Relaxed structures: Im-3m Nb(110) on Pmn21 Cu2ZnSiS4(010)

11 cells of Nb(110) on 2 of Cu2ZnSiS4(010), with [3-3-1] along [100]; the film is strained by +4.6% and +0.6% in the plane and −3.8% along its normal. The learned potential PET-MAD placed the film on the substrate, for up to three pairs of terminations. DFT then relaxed up to 6 Å on each side of the interface, with the rest of the substrate held and the rest of the film rigid, and the same atoms of each slab alone.

The interface (Cu24Nb55S48Si12Zn12), relaxed in r2SCAN+rVV10:
151
Lattice="0 7.283 0 -12.1971 0 0 0 0 43.2" pbc="T T F"
S -11.485 1.728 7.581
S -5.386 1.728 7.581
S -11.483 5.562 7.58
S -5.385 5.562 7.58
Cu -9.411 1.819 8.271
Cu -3.312 1.819 8.271
Cu -9.411 5.462 8.274
Cu -3.313 5.462 8.274
S -8.183 0 8.6
S -2.085 0 8.6
Si -12.122 0.003 8.665
Si -6.023 0.003 8.665
Zn -12.063 3.647 8.803
Zn -5.965 3.647 8.803
S -8.345 3.641 8.942
S -2.246 3.641 8.942
S -11.442 0.004 10.715
S -5.343 0.004 10.715
Zn -9.102 0.002 10.761
Zn -3.004 0.002 10.761
Si -9.099 3.643 10.943
Si -3.001 3.643 10.943
S -11.239 3.643 10.985
S -5.14 3.643 10.985
Cu -6.104 1.79 11.899
Cu -0.006 1.79 11.899
Cu -6.105 5.499 11.897
Cu -0.006 5.499 11.897
S -8.369 1.901 11.962
S -2.27 1.901 11.962
S -8.369 5.387 11.96
S -2.27 5.387 11.96
S -11.426 1.729 14.06
S -5.328 1.729 14.06
Cu -9.166 1.84 14.103
Cu -3.067 1.84 14.103
Cu -9.166 5.443 14.103
Cu -3.067 5.443 14.103
S -11.426 5.554 14.06
S -5.328 5.554 14.06
S -8.194 0 15.043
S -2.095 0 15.043
Si -12.152 0 15.106
Si -6.053 0 15.106
Zn -12.16 3.642 15.225
Zn -6.061 3.642 15.225
S -8.395 3.642 15.274
S -2.297 3.642 15.274
S -11.445 0 17.12
S -5.346 0 17.12
Zn -9.11 0 17.169
Zn -3.012 0 17.169
Si -9.103 3.642 17.287
Si -3.004 3.642 17.287
S -11.243 3.642 17.351
S -5.144 3.642 17.351
Cu -6.117 1.802 18.29
Cu -0.018 1.802 18.29
S -8.377 1.912 18.334
S -2.279 1.912 18.334
S -8.377 5.37 18.334
S -2.279 5.37 18.334
Cu -6.117 5.481 18.29
Cu -0.018 5.481 18.29
S -5.284 1.673 20.426
S -11.379 1.823 20.411
S -5.325 5.424 20.381
S -11.387 5.589 20.406
Cu -3.02 1.874 20.518
Cu -3.051 5.387 20.504
Cu -9.073 2.035 20.557
Cu -9.109 5.36 20.561
S -8.188 0.032 21.38
Si -12.131 0.068 21.383
Si -6.061 7.186 21.356
S -2.097 7.265 21.425
Zn -6.117 3.548 21.616
Zn -12.078 3.711 21.649
S -2.188 3.638 21.748
S -8.38 3.709 21.971
S -11.347 0.122 23.318
S -5.323 6.807 23.323
Zn -8.934 0.904 23.408
Zn -3.022 7.265 23.542
S -4.87 3.256 23.62
Si -2.769 3.493 23.822
S -11.332 3.952 23.853
Si -9.132 3.433 24.261
Cu -5.153 1.217 24.713
Cu -10.78 1.813 24.697
Cu -5.987 5.05 24.737
S -1.889 1.644 24.915
Cu -11.845 5.931 24.852
S -2.614 5.404 25.046
S -8.4 6.526 25.118
S -7.184 2.226 25.317
Nb -7.916 4.442 26.52
Nb -11.185 3.871 26.624
Nb -6.666 7.258 26.718
Nb -3.424 0.717 26.788
Nb -0.152 1.257 26.751
Nb -9.095 1.812 26.774
Nb -2.308 3.357 26.848
Nb -10.165 6.542 26.832
Nb -5.444 2.771 26.89
Nb -4.466 5.387 26.851
Nb -1.15 5.946 26.969
Nb -5.085 0.345 29.032
Nb -1.736 0.978 29.019
Nb -10.635 1.597 29.031
Nb -7.299 2.288 29.04
Nb -0.607 3.615 29.006
Nb -9.508 4.223 28.96
Nb -6.215 4.95 29.019
Nb -8.381 6.9 28.991
Nb -3.927 2.997 29.09
Nb -2.861 5.644 29.073
Nb -11.689 6.246 29.088
Nb -3.398 0.64 31.253
Nb -0.072 1.302 31.253
Nb -8.942 1.964 31.253
Nb -5.616 2.626 31.253
Nb -2.289 3.288 31.253
Nb -11.16 3.95 31.253
Nb -7.833 4.612 31.253
Nb -4.507 5.274 31.253
Nb -1.18 5.937 31.253
Nb -10.051 6.599 31.253
Nb -6.725 7.261 31.253
Nb -5.064 0.31 33.528
Nb -1.737 0.972 33.528
Nb -10.608 1.634 33.528
Nb -7.282 2.296 33.528
Nb -3.955 2.958 33.528
Nb -0.629 3.62 33.528
Nb -9.499 4.282 33.528
Nb -6.173 4.945 33.528
Nb -2.846 5.607 33.528
Nb -11.717 6.269 33.528
Nb -8.39 6.931 33.528
Nb -3.408 0.642 35.674
Nb -0.081 1.304 35.674
Nb -8.952 1.966 35.674
Nb -5.626 2.628 35.674
Nb -2.299 3.291 35.674
Nb -11.17 3.953 35.674
Nb -7.843 4.615 35.674
Nb -4.517 5.277 35.674
Nb -1.19 5.939 35.674
Nb -10.061 6.601 35.674
Nb -6.734 7.263 35.674

The strained slab of Im-3m Nb(110) alone (Nb55), relaxed in r2SCAN+rVV10:
55
Lattice="0 7.283 0 -12.1971 0 0 0 0 22.4" pbc="T T F"
Nb -3.435 0.643 6.812
Nb -0.109 1.307 6.811
Nb -8.98 1.966 6.81
Nb -5.652 2.626 6.811
Nb -2.327 3.288 6.811
Nb -11.198 3.952 6.811
Nb -7.871 4.613 6.81
Nb -4.545 5.274 6.81
Nb -1.218 5.94 6.811
Nb -10.088 6.604 6.81
Nb -6.762 7.263 6.809
Nb -5.094 0.312 8.955
Nb -1.767 0.975 8.956
Nb -10.639 1.638 8.955
Nb -7.313 2.299 8.955
Nb -3.986 2.961 8.956
Nb -0.66 3.624 8.955
Nb -9.53 4.287 8.954
Nb -6.203 4.947 8.954
Nb -2.877 5.61 8.954
Nb -11.747 6.273 8.955
Nb -8.421 6.934 8.954
Nb -3.426 0.645 11.202
Nb -0.099 1.308 11.202
Nb -8.97 1.97 11.202
Nb -5.644 2.632 11.202
Nb -2.317 3.294 11.202
Nb -11.188 3.956 11.202
Nb -7.861 4.618 11.202
Nb -4.535 5.28 11.202
Nb -1.208 5.942 11.202
Nb -10.079 6.604 11.202
Nb -6.753 7.266 11.202
Nb -5.092 0.315 13.477
Nb -1.765 0.978 13.477
Nb -10.636 1.64 13.477
Nb -7.309 2.302 13.477
Nb -3.983 2.964 13.477
Nb -0.657 3.626 13.477
Nb -9.527 4.288 13.477
Nb -6.201 4.95 13.477
Nb -2.874 5.612 13.477
Nb -11.745 6.274 13.477
Nb -8.418 6.936 13.477
Nb -3.436 0.648 15.623
Nb -0.109 1.31 15.623
Nb -8.98 1.972 15.623
Nb -5.654 2.634 15.623
Nb -2.327 3.296 15.623
Nb -11.198 3.958 15.623
Nb -7.871 4.62 15.623
Nb -4.545 5.282 15.623
Nb -1.218 5.944 15.623
Nb -10.089 6.606 15.623
Nb -6.762 7.269 15.623
